Relaxed structures from a DFT study of N on O's site in amorphous In-Ga-Zn oxide (In:Ga:Zn = 3:2:1)

They can include metastable forms and reference structures, such as a clean host or a free molecule. Learned potentials proposed many of the starting structures, and made any amorphous part.

A periodic cell (Ga24In36NO101Zn12, charge +1), relaxed in r2SCAN:
174
Lattice="13.0773 0 0 0 13.0773 0 0 0 13.0773" pbc="T T T"
O 7.27 1.07 0.014
In 1.101 3.955 0.307
O 5.325 6.699 0.44
Ga 11.801 1.264 0.608
O 0.937 10.446 0.636
In 10.559 9.185 0.702
In 8.906 5.159 0.888
O 3.055 12.455 0.892
In 8.64 12.744 0.872
O 2.925 4.832 0.999
O 12.532 8.2 0.96
O 3.214 8.935 1.084
O 1.931 2.182 1.246
O 7.688 11.001 1.438
O 13.066 0.153 1.454
O 4.945 1.406 1.512
In 6.812 2.435 1.647
Zn 7.687 8.458 1.614
Ga 1.281 8.79 1.613
O 5.392 4.03 1.785
O 11.299 2.397 1.994
O 0.221 4.591 2.082
O 10.426 5.926 2.075
O 7.829 6.571 2.15
O 10.903 10.857 2.105
In 12.388 6.448 2.242
In 3.625 2.912 2.257
O 8.473 3.615 2.275
In 12.886 11.315 2.326
O 1.383 7.059 2.368
O 6.065 9.198 2.45
Zn 4.258 12.842 2.369
In 5.922 5.912 2.478
O 8.881 0.716 2.557
Ga 2.669 5.772 2.594
Ga 4.3 8.661 2.646
O 9.506 8.654 2.559
Ga 9.663 2.344 2.832
Zn 1.268 0.855 2.902
Ga 12.531 3.314 3.093
O 4.152 6.85 3.11
O 0.776 9.638 3.189
Ga 6.813 10.82 3.239
O 5.849 12.426 3.33
O 3.131 0.926 3.542
Ga 10.024 10.131 3.586
O 6.597 2.236 3.819
O 2.96 4.312 3.779
In 9.494 6.849 3.781
O 0.595 2.244 3.97
O 3.692 9.584 4.114
O 8.577 11.134 4.071
O 0.722 12.237 4.056
O 11.818 7.011 4.23
O 6.269 5.164 4.416
Zn 9.19 13.049 4.377
O 11.604 3.953 4.495
Ga 6.25 0.641 4.62
O 9.332 2.303 4.628
Zn 12.826 8.649 4.641
Zn 2.016 10.577 4.594
In 7.782 3.771 4.781
O 11.011 0.178 4.851
O 11.225 9.793 4.918
Zn 1.788 3.369 4.994
O 6.309 10.426 5.099
O 9.186 5.363 5.198
Ga 3.233 0.476 5.307
O 8.763 8.276 5.445
Ga 12.654 12.728 5.411
In 4.753 5.804 5.59
Ga 4.881 9.406 5.56
O 7.665 0.03 5.718
O 5.684 7.724 5.747
In 11.043 2.28 5.779
In 11.891 5.497 5.835
O 4.919 0.938 5.858
O 1.075 9.409 5.894
O 2.896 11.872 5.886
O 2.926 6.473 6.042
Zn 7.855 11.03 6.065
O 2.451 1.865 6.339
O 12.728 1.217 6.454
O 0.823 3.857 6.643
Ga 7.316 7.974 6.552
In 10.326 9.024 6.663
O 0.254 6.633 6.763
Zn 2.406 8.137 6.779
O 7.997 3.329 6.918
O 12.604 11.666 6.949
O 3.872 9.519 7.137
O 10.977 3.911 7.162
O 4.867 4.351 7.209
Zn 1.741 5.439 7.178
O 10.797 6.951 7.28
O 9.469 10.959 7.272
Ga 0.875 2.16 7.402
In 9.334 5.313 7.355
In 7.93 1.156 7.468
In 4.187 2.191 7.518
Ga 0.497 10.14 7.503
O 9.997 1.238 7.585
Ga 3.461 11.418 7.603
O 7.648 6.502 7.668
O 7.132 9.399 7.747
In 11.058 12.566 7.986
Zn 6.566 3.733 8.052
O 11.941 9.265 8.065
Ga 12.554 7.425 8.226
O 6.071 1.658 8.309
O 1.275 8.491 8.402
O 3.567 0.224 8.511
O 1.828 11.077 8.567
O 5.047 11.283 8.604
O 2.366 5.871 8.907
In 10.534 2.82 8.998
O 7.606 12.667 8.987
In 8.349 10.641 9.12
Ga 5.485 13.014 9.074
O 12.139 1.069 9.18
N 0.521 1.417 9.202
O 3.571 3.181 9.248
In 4.307 5.25 9.194
O 5.311 7.212 9.171
In 5.418 9.306 9.174
O 9.616 4.804 9.436
Ga 6.991 6.53 9.39
O 6.46 4.713 9.694
O 10.613 11.703 9.843
O 12.573 6.69 9.933
O 9.589 9.078 9.857
Zn 11.346 9.791 9.921
In 1.823 12.787 9.893
O 8.742 2.303 10.146
O 12.057 3.699 10.115
In 2.068 9.252 10.137
O 6.973 9.818 10.533
Ga 0.177 2.528 10.747
In 1.532 5.663 10.72
O 5.752 0.388 10.803
O 13.04 9.508 10.83
Ga 3.328 2.618 10.932
O 7.983 6.66 10.891
In 7.783 0.697 10.956
In 8.194 4.237 10.993
In 11.174 5.404 10.95
O 4.06 9.154 11.003
O 1.705 3.546 11.287
O 3.814 5.566 11.293
Ga 9.031 8.082 11.285
O 2.124 11.052 11.29
O 2.849 0.863 11.388
Ga 10.524 12.091 11.639
O 0.17 12.704 11.605
O 1.842 7.64 11.654
O 8.607 11.973 11.836
In 12.788 7.695 11.968
O 10.67 7.517 12.056
Ga 0.209 10.917 12.062
O 4.62 2.757 12.169
O 9.883 4.532 12.269
O 0.032 5.535 12.272
In 3.9 7.473 12.27
O 11.345 10.655 12.425
In 7.066 10.53 12.466
O 12.929 2.213 12.566
In 4.968 0.612 12.668
O 7.202 4.277 12.838
In 5.094 4.677 12.804
O 10.432 0.403 12.879
O 8.522 8.938 12.902
In 3.423 10.688 12.868
O 5.304 11.515 12.864
In 1.544 0.537 13.04

A periodic cell (Ga24In36NO101Zn12, charge +1), relaxed in HSE06:
174
Lattice="13.0773 0 0 0 13.0773 0 0 0 13.0773" pbc="T T T"
O 7.256 1.119 0.006
In 1.08 3.948 0.305
O 5.294 6.708 0.435
Ga 11.795 1.26 0.609
O 0.922 10.405 0.62
In 10.556 9.183 0.686
In 8.615 12.792 0.846
In 8.899 5.169 0.887
O 2.894 4.823 1.002
O 12.549 8.161 0.966
O 3.196 8.933 1.099
O 2.857 12.399 1.118
O 1.919 2.191 1.237
O 7.621 11.089 1.401
O 13.046 0.15 1.452
O 4.903 1.409 1.478
Zn 7.66 8.43 1.587
Ga 1.264 8.752 1.624
In 6.78 2.423 1.677
O 5.383 4.024 1.758
O 11.289 2.393 1.992
O 0.154 4.584 2.037
O 10.402 5.926 2.092
O 10.947 10.801 2.107
In 3.597 2.931 2.236
O 8.458 3.591 2.21
O 7.797 6.555 2.159
In 12.365 6.441 2.259
In 12.913 11.309 2.307
O 1.367 7.038 2.409
O 6.058 9.221 2.423
Zn 4.241 12.87 2.384
O 8.899 0.715 2.544
In 5.905 5.885 2.494
O 9.486 8.644 2.537
Ga 2.667 5.77 2.595
Ga 4.305 8.657 2.643
Ga 9.649 2.353 2.812
Zn 1.287 0.823 2.913
Ga 12.525 3.307 3.084
O 4.155 6.848 3.087
O 0.786 9.64 3.183
Ga 6.803 10.836 3.214
O 5.833 12.433 3.347
O 3.144 0.976 3.577
Ga 10.026 10.105 3.565
O 6.621 2.224 3.818
O 2.929 4.298 3.755
In 9.478 6.851 3.78
O 0.592 2.236 3.942
O 8.585 11.13 4.025
O 3.708 9.574 4.116
O 0.703 12.227 4.06
O 11.814 7.011 4.235
Zn 9.211 13.04 4.344
O 6.228 5.116 4.423
O 11.656 3.964 4.515
Ga 6.253 0.638 4.627
O 9.356 2.349 4.607
Zn 12.823 8.668 4.626
Zn 2.028 10.568 4.604
In 7.775 3.765 4.803
O 11.005 0.199 4.88
O 11.207 9.78 4.913
Zn 1.782 3.336 4.993
O 6.331 10.412 5.084
O 9.153 5.366 5.186
Ga 3.257 0.485 5.325
O 8.77 8.272 5.447
Ga 12.648 12.733 5.416
Ga 4.899 9.4 5.555
O 7.687 0.034 5.693
In 4.784 5.804 5.65
O 5.704 7.717 5.731
In 11.057 2.288 5.768
In 11.91 5.512 5.834
O 4.941 0.944 5.876
O 1.069 9.413 5.904
O 2.912 11.88 5.89
Zn 7.888 11.033 6.013
O 2.958 6.459 6.091
O 12.74 1.227 6.447
O 2.477 1.849 6.374
Ga 7.327 7.959 6.549
O 0.86 3.833 6.662
In 10.329 9.026 6.655
O 0.258 6.612 6.793
Zn 2.402 8.136 6.786
O 7.993 3.294 6.912
O 12.59 11.669 6.953
O 10.972 3.91 7.147
O 3.876 9.512 7.118
O 4.883 4.336 7.236
Zn 1.749 5.425 7.206
In 9.357 5.319 7.334
O 10.804 6.955 7.255
O 9.448 10.928 7.268
In 7.942 1.138 7.44
Ga 0.893 2.139 7.414
Ga 0.497 10.147 7.513
O 10.007 1.232 7.605
In 4.2 2.174 7.551
O 7.666 6.472 7.638
Ga 3.466 11.404 7.603
O 7.12 9.335 7.783
In 11.083 12.581 8.015
Zn 6.581 3.705 8.072
O 11.934 9.267 8.062
Ga 12.553 7.438 8.229
O 6.091 1.632 8.309
O 1.262 8.498 8.414
O 5.081 11.271 8.545
O 3.589 0.21 8.552
O 1.835 11.083 8.575
O 2.367 5.837 8.945
In 10.53 2.817 8.979
O 7.639 12.668 8.961
O 5.332 7.177 9.108
In 8.303 10.624 9.094
Ga 5.509 12.985 9.061
O 12.188 1.05 9.182
N 0.547 1.389 9.206
In 4.322 5.247 9.198
In 5.402 9.283 9.165
O 3.604 3.172 9.271
O 9.637 4.798 9.41
Ga 7.011 6.526 9.357
O 6.494 4.714 9.695
O 12.51 6.728 9.943
O 9.558 9.133 9.89
Zn 11.334 9.8 9.918
O 10.647 11.726 9.854
In 1.869 12.776 9.931
O 12.06 3.652 10.093
O 8.776 2.33 10.183
In 2.057 9.239 10.153
O 6.915 9.895 10.536
Ga 0.188 2.502 10.744
O 5.81 0.33 10.791
In 1.588 5.659 10.768
O 8.009 6.701 10.843
O 13.032 9.509 10.841
In 7.812 0.713 10.912
In 11.213 5.361 10.897
O 4.048 9.061 10.876
Ga 3.336 2.617 10.95
In 8.223 4.28 10.982
O 1.712 3.524 11.3
O 3.829 5.573 11.295
Ga 9.005 8.132 11.312
O 2.159 11.016 11.315
O 2.905 0.852 11.447
Ga 10.486 12.083 11.643
O 0.257 12.706 11.61
O 1.833 7.632 11.676
O 8.579 12.01 11.833
In 12.77 7.688 11.967
O 4.673 2.786 12.132
O 10.652 7.666 12.129
Ga 0.2 10.919 12.057
O 9.895 4.638 12.248
O 0.035 5.521 12.225
In 3.91 7.494 12.243
O 11.349 10.692 12.44
In 6.987 10.595 12.464
In 5.036 0.667 12.628
O 12.917 2.209 12.56
O 7.224 4.363 12.801
In 5.13 4.7 12.785
O 10.425 0.406 12.872
O 8.443 8.991 12.902
O 5.187 11.561 12.89
In 3.301 10.75 13.016
In 1.55 0.547 13.068

A periodic cell (Ga24In36O102Zn12), relaxed in r2SCAN:
174
Lattice="13.0773 0 0 0 13.0773 0 0 0 13.0773" pbc="T T T"
In 1.577 0.627 0.006
In 1.073 3.913 0.276
O 5.324 6.745 0.463
In 10.568 9.381 0.569
O 0.904 10.459 0.561
Ga 11.792 1.285 0.686
In 8.706 12.798 0.817
In 8.945 5.167 0.891
O 12.573 8.2 0.931
O 2.922 4.821 1.035
O 3.188 8.931 1.075
O 2.78 12.409 1.211
O 1.896 2.213 1.333
O 4.892 1.447 1.45
O 7.648 11.112 1.363
O -0.001 0.176 1.476
Zn 7.689 8.483 1.519
In 6.809 2.449 1.647
Ga 1.252 8.772 1.575
O 5.401 4.048 1.781
O 11.331 2.44 2.054
O 0.228 4.598 2.06
O 10.444 5.883 2.108
O 7.844 6.609 2.135
O 10.945 10.902 2.059
In 12.389 6.466 2.221
In 3.618 2.955 2.296
O 8.484 3.623 2.273
In 12.942 11.352 2.313
Zn 4.258 12.891 2.346
O 1.381 7.07 2.418
O 9.528 8.691 2.45
O 6.065 9.228 2.386
In 5.94 5.935 2.473
O 8.916 0.729 2.556
Ga 2.656 5.772 2.616
Ga 4.31 8.654 2.619
Ga 9.679 2.362 2.85
Zn 1.318 0.835 2.954
Ga 12.606 3.324 3.124
O 4.158 6.849 3.114
O 0.805 9.67 3.151
Ga 6.814 10.859 3.16
O 5.848 12.462 3.298
Ga 10.036 10.134 3.511
O 3.188 1.012 3.588
In 9.478 6.895 3.734
O 6.616 2.256 3.802
O 2.933 4.322 3.838
O 8.589 11.146 3.99
O 0.596 2.207 4.05
O 3.693 9.57 4.086
O 0.724 12.248 4.124
O 11.814 7.07 4.2
O 6.289 5.169 4.406
Zn 9.262 13.04 4.351
O 11.705 3.969 4.54
Ga 6.274 0.655 4.588
O 9.385 2.342 4.648
Zn 12.834 8.701 4.601
Zn 2.035 10.586 4.587
In 7.82 3.796 4.766
O 11.065 0.224 4.902
O 11.218 9.822 4.868
O 6.304 10.43 5.028
Zn 1.795 3.33 5.093
O 9.242 5.384 5.172
Ga 3.3 0.487 5.329
O 8.76 8.278 5.378
Ga 4.899 9.383 5.515
Ga 12.69 12.759 5.514
O 7.703 0.028 5.647
In 4.751 5.781 5.583
O 5.705 7.704 5.685
In 11.117 2.299 5.807
In 11.828 5.569 5.798
O 4.988 0.945 5.88
O 1.064 9.437 5.892
O 2.957 11.867 5.854
Zn 7.844 11.011 5.985
O 2.933 6.446 6.088
O 2.482 1.799 6.408
Ga 7.331 7.942 6.507
In 10.33 9.009 6.606
O 12.726 1.2 6.672
O 0.913 3.786 6.793
O 0.252 6.59 6.769
Zn 2.381 8.124 6.764
O 8.004 3.327 6.902
O 12.559 11.664 7.031
O 3.874 9.477 7.082
O 10.968 3.893 7.191
O 4.908 4.333 7.198
Zn 1.74 5.425 7.25
O 10.788 6.944 7.23
O 9.425 10.916 7.157
In 7.927 1.16 7.381
In 9.358 5.28 7.357
Ga 0.487 10.137 7.531
O 10.014 1.202 7.553
Ga 0.954 2.113 7.567
In 4.221 2.194 7.557
O 7.692 6.482 7.626
Ga 3.499 11.363 7.553
O 7.139 9.35 7.707
O 11.92 9.228 8.035
In 10.882 12.444 7.995
Zn 6.603 3.701 8.098
Ga 12.538 7.402 8.216
O 6.109 1.658 8.33
O 1.247 8.492 8.393
O 5.132 11.253 8.449
O 3.681 0.199 8.532
O 1.888 11.072 8.555
O 7.656 12.666 8.878
In 10.375 2.724 9.027
O 2.393 5.932 8.954
O 5.346 7.205 9.033
Ga 5.598 12.951 9.011
In 5.415 9.29 9.112
In 8.367 10.587 9.082
In 4.34 5.271 9.169
O 0.965 1.398 9.288
O 3.613 3.212 9.263
Ga 7.018 6.56 9.338
O 9.682 4.793 9.445
O 6.486 4.758 9.674
O 9.508 8.879 9.729
O 10.402 11.401 9.709
O 12.508 6.652 9.918
Zn 11.264 9.633 9.932
In 2.101 12.766 9.928
O 12.109 3.3 10.019
O 8.522 2.441 10.07
In 2.052 9.209 10.146
O 11.146 0.745 10.166
O 6.924 9.921 10.491
Ga 12.718 1.653 10.681
O 5.848 0.131 10.792
In 11.388 5.074 10.843
In 1.661 5.601 10.801
O 4.06 9.089 10.845
O 13.011 9.508 10.814
In 7.802 0.752 10.892
O 7.929 6.679 10.902
Ga 3.317 2.66 10.956
In 8.203 4.37 11.005
O 3.918 5.649 11.285
Ga 8.978 8.109 11.296
O 2.145 11.022 11.307
O 1.834 3.61 11.434
Ga 10.556 12.395 11.359
O 3.025 0.854 11.522
O 0.373 12.839 11.454
O 1.829 7.615 11.685
O 8.635 12.091 11.764
In 12.743 7.646 11.927
O 4.795 2.811 12.015
Ga 0.182 10.994 11.974
O 10.649 7.856 12.138
O 9.94 4.636 12.232
O 13.065 5.501 12.232
In 3.935 7.544 12.255
O 11.375 10.969 12.306
In 6.975 10.695 12.402
O 12.914 2.13 12.547
In 5.065 0.712 12.586
In 5.114 4.711 12.803
O 8.41 9.066 12.832
O 10.424 0.487 12.928
O 7.245 4.361 12.866
O 5.156 11.589 12.971
O 7.271 1.128 13.075
In 3.252 10.796 13.056

A periodic cell (Ga24In36NO101Zn12, net moment 1 μB), relaxed in r2SCAN:
174
Lattice="13.0773 0 0 0 13.0773 0 0 0 13.0773" pbc="T T T"
In 1.581 0.612 0.025
O 7.3 1.117 0.037
In 1.065 3.927 0.309
O 5.322 6.748 0.48
In 10.568 9.376 0.571
O 0.893 10.459 0.578
Ga 11.798 1.284 0.73
In 8.732 12.778 0.849
In 8.951 5.156 0.941
O 2.924 4.832 1.038
O 12.568 8.216 0.956
O 3.19 8.941 1.083
O 2.799 12.399 1.225
O 1.922 2.213 1.332
O 7.662 11.101 1.377
O 0.011 0.179 1.514
O 4.907 1.45 1.462
Zn 7.71 8.47 1.54
In 6.805 2.485 1.627
Ga 1.257 8.785 1.594
O 5.389 4.058 1.821
O 11.339 2.439 2.1
O 0.242 4.61 2.112
O 10.947 10.887 2.073
O 10.459 5.849 2.156
In 12.394 6.479 2.241
O 7.851 6.594 2.167
In 3.621 2.948 2.315
O 8.506 3.589 2.312
In 12.943 11.345 2.32
O 1.389 7.082 2.424
O 6.076 9.218 2.391
Zn 4.276 12.889 2.358
In 5.941 5.943 2.506
O 9.546 8.661 2.467
O 9.07 0.631 2.616
Ga 2.665 5.784 2.619
Ga 4.314 8.662 2.619
Ga 9.687 2.32 2.888
Zn 1.331 0.85 2.953
O 4.161 6.862 3.121
Ga 12.585 3.348 3.171
O 0.812 9.679 3.176
Ga 6.819 10.845 3.168
O 5.866 12.456 3.308
Ga 10.039 10.107 3.528
O 3.199 1.015 3.595
O 6.68 2.217 3.796
O 2.961 4.342 3.84
In 9.496 6.866 3.774
O 0.613 2.225 4.04
O 8.581 11.102 4.014
O 3.691 9.573 4.087
O 0.694 12.273 4.123
O 11.835 7.041 4.243
O 6.28 5.135 4.425
Zn 9.266 12.992 4.418
Ga 6.291 0.637 4.609
O 11.677 3.946 4.602
Zn 12.849 8.685 4.631
Zn 2.043 10.589 4.606
O 9.418 2.261 4.696
In 7.829 3.769 4.781
O 11.218 9.786 4.889
O 6.278 10.417 5.029
Zn 1.811 3.359 5.064
O 9.221 5.35 5.201
Ga 3.308 0.513 5.343
O 8.752 8.235 5.394
O 10.928 13.019 5.386
Ga 4.886 9.36 5.519
In 4.76 5.762 5.614
Ga 12.757 12.765 5.562
O 7.696 0.002 5.701
O 5.705 7.689 5.697
O 5 0.958 5.886
In 11.073 2.32 5.931
In 11.888 5.537 5.865
O 1.08 9.438 5.908
O 2.933 11.898 5.874
Zn 7.796 10.969 6.005
O 2.949 6.457 6.098
O 2.507 1.865 6.394
Ga 7.323 7.93 6.534
O 12.775 1.27 6.595
In 10.336 8.938 6.613
O 0.891 3.858 6.729
O 0.27 6.64 6.799
Zn 2.388 8.131 6.78
O 7.995 3.331 6.916
O 3.875 9.488 7.083
O 9.377 10.819 7.14
O 12.697 11.712 7.1
O 4.91 4.335 7.244
O 10.988 3.923 7.273
Zn 1.753 5.456 7.261
O 10.799 6.923 7.27
In 7.932 1.181 7.413
In 9.355 5.272 7.388
Ga 0.967 2.198 7.53
In 4.23 2.194 7.584
Ga 0.521 10.14 7.557
Ga 3.519 11.376 7.563
O 10.012 1.252 7.662
O 7.682 6.472 7.654
O 7.144 9.334 7.739
In 10.778 12.363 7.651
O 11.927 9.251 8.037
Zn 6.615 3.705 8.146
Ga 12.558 7.438 8.255
O 6.113 1.674 8.357
O 1.262 8.501 8.42
O 3.706 0.201 8.535
O 5.151 11.253 8.458
O 1.942 11.051 8.596
O 7.649 12.671 8.885
O 2.38 5.92 8.979
Ga 5.609 12.953 9.029
O 5.328 7.213 9.067
In 5.429 9.299 9.14
In 8.386 10.626 9.118
In 10.373 2.738 9.16
In 4.324 5.267 9.203
N 0.932 1.447 9.299
O 3.565 3.197 9.285
Ga 7.004 6.569 9.362
O 9.639 4.82 9.492
O 10.466 11.573 9.596
O 6.462 4.772 9.715
O 9.562 8.982 9.798
Zn 11.301 9.797 9.929
In 2.09 12.774 9.942
O 12.525 6.684 9.952
O 8.456 2.475 10.095
O 12.113 3.456 10.077
In 2.078 9.241 10.165
O 11.106 0.965 10.387
O 6.94 9.929 10.511
O 5.861 0.137 10.812
Ga 12.719 1.826 10.764
In 1.614 5.6 10.816
O 13.039 9.535 10.816
In 7.816 0.759 10.92
In 11.329 5.185 10.899
O 7.932 6.713 10.913
O 4.08 9.11 10.887
Ga 3.321 2.672 10.998
In 8.165 4.387 11.052
O 3.892 5.637 11.31
Ga 9.005 8.128 11.308
O 2.166 11.049 11.327
Ga 10.592 12.462 11.335
O 1.807 3.595 11.447
O 3.033 0.86 11.543
O 0.347 12.83 11.539
O 1.838 7.629 11.689
O 8.663 12.1 11.751
In 12.76 7.691 11.944
O 4.807 2.82 12.039
Ga 0.175 11.006 11.998
O 10.654 7.792 12.167
O 11.337 10.935 12.233
O 9.908 4.635 12.271
O 13.063 5.536 12.281
In 3.93 7.541 12.267
In 7.001 10.703 12.416
In 5.07 0.708 12.603
O 12.915 2.176 12.627
In 5.084 4.72 12.844
O 7.227 4.341 12.93
O 8.434 9.066 12.855
O 10.455 0.431 13.004
O 5.183 11.597 12.995
In 3.282 10.797 13.054

A periodic cell (Ga24In36NO101Zn12, net moment 1 μB), relaxed in HSE06:
174
Lattice="13.0773 0 0 0 13.0773 0 0 0 13.0773" pbc="T T T"
In 1.586 0.607 0.024
O 7.283 1.14 0.051
In 1.052 3.919 0.302
O 5.305 6.747 0.479
In 10.572 9.38 0.574
O 0.878 10.461 0.582
Ga 11.802 1.278 0.735
In 8.713 12.818 0.844
In 8.957 5.152 0.939
O 12.583 8.195 0.946
O 2.9 4.827 1.041
O 3.188 8.959 1.073
O 2.817 12.399 1.193
O 1.912 2.209 1.314
O 7.658 11.143 1.365
O 0.017 0.171 1.511
O 4.892 1.459 1.471
Zn 7.705 8.442 1.542
Ga 1.255 8.783 1.591
In 6.785 2.476 1.653
O 5.391 4.058 1.798
O 11.335 2.426 2.108
O 0.182 4.612 2.064
O 10.975 10.843 2.08
O 10.445 5.871 2.156
In 12.385 6.486 2.245
O 7.832 6.572 2.179
In 3.597 2.974 2.269
O 8.505 3.564 2.259
In 12.951 11.344 2.319
O 1.384 7.08 2.428
O 6.077 9.238 2.366
Zn 4.256 12.91 2.377
In 5.931 5.921 2.523
O 9.534 8.65 2.471
O 9.08 0.629 2.618
Ga 2.668 5.793 2.613
Ga 4.322 8.667 2.599
Ga 9.677 2.32 2.88
Zn 1.31 0.86 2.963
O 4.167 6.871 3.092
Ga 12.565 3.366 3.163
O 0.822 9.684 3.171
Ga 6.821 10.854 3.154
O 5.857 12.455 3.318
Ga 10.037 10.09 3.525
O 3.174 1.007 3.603
O 6.713 2.209 3.802
O 2.942 4.333 3.804
In 9.486 6.857 3.776
O 0.607 2.256 4.018
O 8.588 11.1 3.996
O 3.708 9.57 4.074
O 0.662 12.274 4.126
O 11.844 7.035 4.242
O 6.243 5.099 4.434
Zn 9.269 12.992 4.412
Ga 6.288 0.637 4.61
O 11.694 3.967 4.616
Zn 12.85 8.695 4.617
Zn 2.054 10.576 4.617
O 9.436 2.287 4.687
In 7.817 3.762 4.808
O 11.208 9.77 4.888
O 6.295 10.399 5.014
Zn 1.815 3.355 5.058
O 9.18 5.351 5.194
Ga 3.309 0.514 5.348
O 8.76 8.232 5.408
O 10.908 13.006 5.414
Ga 4.899 9.354 5.505
Ga 12.733 12.757 5.567
O 7.696 0.006 5.696
In 4.793 5.77 5.671
O 5.724 7.687 5.705
O 4.997 0.973 5.874
In 11.07 2.336 5.932
In 11.908 5.551 5.869
O 1.073 9.439 5.916
O 2.94 11.9 5.877
Zn 7.814 10.975 5.975
O 2.976 6.451 6.125
O 2.517 1.857 6.409
Ga 7.333 7.939 6.548
O 12.769 1.281 6.564
In 10.343 8.937 6.61
O 0.919 3.848 6.738
O 0.276 6.629 6.825
Zn 2.39 8.133 6.787
O 7.993 3.313 6.92
O 3.874 9.493 7.05
O 9.373 10.804 7.141
O 12.68 11.715 7.11
O 10.805 6.922 7.245
O 10.982 3.926 7.264
O 4.919 4.334 7.268
Zn 1.765 5.452 7.282
In 7.93 1.165 7.409
In 9.367 5.276 7.376
Ga 0.963 2.183 7.516
In 4.228 2.182 7.602
Ga 0.518 10.145 7.561
Ga 3.512 11.354 7.562
O 10.003 1.244 7.671
O 7.702 6.473 7.651
In 10.76 12.353 7.65
O 7.136 9.322 7.769
O 11.926 9.248 8.037
Zn 6.617 3.678 8.166
O 6.116 1.659 8.338
Ga 12.558 7.445 8.261
O 1.264 8.51 8.433
O 3.714 0.199 8.539
O 5.112 11.231 8.508
O 1.935 11.059 8.595
O 7.626 12.66 8.878
O 2.394 5.891 9.006
Ga 5.604 12.939 9.037
O 5.343 7.211 9.068
In 8.38 10.622 9.114
In 10.36 2.724 9.159
In 4.343 5.264 9.215
In 5.444 9.293 9.179
N 0.926 1.422 9.289
O 3.614 3.192 9.309
Ga 7.018 6.568 9.351
O 9.652 4.804 9.474
O 10.443 11.577 9.59
O 6.483 4.778 9.717
O 9.554 9 9.81
Zn 11.296 9.809 9.936
In 2.107 12.771 9.945
O 12.475 6.707 9.952
O 8.467 2.483 10.124
O 12.098 3.417 10.066
In 2.067 9.236 10.179
O 11.095 0.948 10.399
O 6.944 9.955 10.525
O 5.847 0.206 10.805
Ga 12.707 1.792 10.764
In 1.662 5.594 10.846
O 13.04 9.532 10.832
In 7.796 0.781 10.923
In 11.354 5.156 10.869
O 7.954 6.73 10.89
O 4.068 9.082 10.88
Ga 3.334 2.672 11.014
In 8.197 4.416 11.042
O 3.916 5.638 11.315
Ga 9.011 8.142 11.316
O 2.177 11.039 11.326
Ga 10.57 12.461 11.34
O 3.034 0.861 11.545
O 1.823 3.595 11.458
O 0.372 12.824 11.541
O 1.84 7.619 11.69
O 8.646 12.139 11.754
In 12.755 7.676 11.935
Ga 0.171 11.007 12.004
O 4.797 2.826 12.078
O 0 5.527 12.237
O 10.661 7.846 12.176
O 11.332 10.944 12.223
O 9.924 4.701 12.257
In 3.93 7.537 12.267
In 7.017 10.712 12.427
In 5.065 0.71 12.614
O 12.908 2.165 12.62
In 5.131 4.732 12.825
O 7.249 4.394 12.897
O 8.426 9.07 12.864
O 5.188 11.598 12.946
O 10.456 0.421 13.023
In 3.296 10.803 13.042
